Relaxed point defects in CaAg5In7 (Imm2)

Each is one defect in a periodic cell, named by the atoms that it adds and removes. Nearby atoms may have rearranged, and its site needn't be the most stable one. Unless it was free, the lattice is the bulk crystal's, which may come from another functional.

One Ca vacancy (Ag20Ca3In28), relaxed in r2SCAN:
51
Lattice="5.8487 0 -9.8006 0 0 19.6012 -11.6973 -9.9133 9.8006" pbc="T T T"
In 2.925 -1.549 -4.818
Ag 1.475 -2.52 -2.5
Ag 2.906 0 -2.255
In 2.825 -1.904 -0.065
In 0 -3.257 0.08
In -2.924 -4.957 1.498
In 2.925 0 2.275
Ag -4.346 -7.39 2.488
Ag -1.503 -2.523 2.488
Ag 1.503 -2.523 2.488
In 0 0 3.291
In -5.849 -6.972 4.865
Ca -2.924 -4.957 4.902
In 0 -2.941 4.865
In 2.924 -1.549 4.982
In 0 0 6.359
In -5.849 -4.967 7.148
In 0 -4.946 7.148
Ag -7.289 -7.478 7.409
Ag -4.409 -7.478 7.409
Ag -1.44 -2.435 7.409
Ag 1.44 -2.435 7.409
Ag 2.942 0 7.545
In -2.924 -4.957 8.349
In -8.872 -8.009 9.735
In 3.024 -1.904 9.735
Ca 0 0 9.81
In -5.849 -6.424 9.878
In 0 -3.489 9.878
In -2.924 -4.957 11.298
In 2.924 0 12.076
Ag -7.306 -7.436 12.182
Ag -4.391 -7.436 12.182
Ag -1.458 -2.477 12.182
Ag 1.458 -2.477 12.182
Ag -5.849 -4.958 12.506
Ag 0 -4.956 12.506
In 0 0 13.307
In -5.849 -6.982 14.618
In 0 -2.931 14.618
Ca -2.924 -4.957 14.703
In -8.774 -8.365 14.783
In 0 0 16.417
Ag -7.324 -7.393 17.101
Ag -4.373 -7.393 17.101
Ag -1.475 -2.52 17.101
In -2.924 -4.957 18.149
In -8.674 -8.009 19.536
In -5.849 -6.656 19.681
Ag -7.352 -7.39 22.089
In -8.772 -8.365 24.584

One Ag vacancy (Ag19Ca4In28), relaxed in r2SCAN:
51
Lattice="5.8487 0 -9.8006 0 0 19.6012 -11.6973 -9.9133 9.8006" pbc="T T T"
In 2.929 -1.502 -4.826
Ag 1.424 -2.435 -2.449
In 2.923 -1.997 -0.053
In -0.009 -3.409 0.081
In -2.925 -4.964 1.506
Ag -4.397 -7.421 2.422
Ag -1.48 -2.48 2.444
Ag 1.486 -2.498 2.44
Ag -0.01 -4.952 2.718
In -5.877 -9.91 3.427
In 0.01 -2.906 4.845
In -5.803 -6.98 4.886
Ca -2.907 -4.927 4.885
In 2.937 -1.531 4.996
In 5.822 0 6.441
In -5.776 -9.847 6.459
In -5.683 -5.078 7.169
Ag -1.474 -2.472 7.329
Ag -7.226 -7.471 7.371
Ag 1.434 -2.445 7.367
Ag -8.762 -9.905 7.611
In -2.891 -4.981 8.319
In -8.768 -7.935 9.742
In 2.945 -1.998 9.73
Ca -0.018 -0.031 9.831
In -5.878 -6.504 9.873
In 0.005 -3.436 9.878
In -2.911 -4.953 11.322
In -8.782 -9.895 12.104
Ag -1.449 -2.466 12.238
Ag -7.335 -7.417 12.259
Ag -4.369 -7.403 12.254
Ag 1.479 -2.481 12.255
Ag -0.014 -4.96 12.532
In -5.851 -9.905 13.253
In -5.876 -6.985 14.65
Ca -2.93 -4.961 14.706
In -0.003 -2.984 14.658
In -8.885 -8.317 14.91
In -5.835 -4.951 16.919
Ag -4.37 -7.43 17.129
Ag -1.462 -2.587 17.119
Ag -7.302 -7.444 17.164
Ag -8.774 -9.908 17.394
In -2.893 -4.98 18.113
In -8.972 -7.855 19.383
Ca -5.876 -9.882 19.601
In -5.88 -6.497 19.676
In -8.781 -9.877 21.779
Ag -7.329 -7.422 22.027
In -8.739 -8.361 24.584

One In vacancy (Ag20Ca4In27), relaxed in r2SCAN:
51
Lattice="5.8487 0 -9.8006 0 0 19.6012 -11.6973 -9.9133 9.8006" pbc="T T T"
In 2.865 -1.536 -4.815
Ag 1.43 -2.503 -2.471
In 0 -3.47 -0.067
In 2.954 -2.023 -0.07
Ca 0 -0.048 0.006
In -2.94 -4.936 1.488
Ag -1.449 -2.459 2.371
Ag 1.449 -2.459 2.371
Ag -4.388 -7.391 2.555
Ag 0 -4.937 2.703
In -5.849 -9.837 3.471
In 0 -2.903 4.815
Ca -2.812 -4.937 4.873
In -5.849 -6.558 5.009
In 2.984 -1.536 4.985
In -5.849 -9.853 6.426
In 0 -4.937 7.165
Ag -7.279 -7.372 7.331
Ag -4.419 -7.372 7.331
Ag -1.455 -2.446 7.312
Ag 1.455 -2.446 7.312
Ag -8.775 -9.894 7.624
In -3.096 -4.937 8.251
In -8.804 -7.851 9.731
In -5.849 -6.403 9.732
In 2.895 -2.023 9.73
Ca -5.849 -9.826 9.806
In 0 -3.384 9.887
In -2.909 -4.936 11.289
In -8.774 -9.893 12.031
Ag -7.297 -7.414 12.171
Ag -4.4 -7.414 12.171
Ag 0 -4.936 12.417
Ag -1.461 -2.48 12.354
Ag 1.461 -2.48 12.354
In 0 -0.035 13.27
In -5.849 -6.97 14.614
Ca -3.036 -4.937 14.674
In -8.832 -8.338 14.786
In 0 -3.313 14.808
In 0 -0.021 16.227
Ag -7.303 -7.427 17.112
Ag -4.394 -7.427 17.112
Ag -1.43 -2.503 17.131
Ag -8.771 -9.894 17.425
In -2.753 -4.937 18.051
In -8.742 -7.851 19.531
In -5.849 -6.489 19.688
In -8.772 -9.893 21.831
Ag -7.31 -7.391 22.157
In -8.714 -8.338 24.587
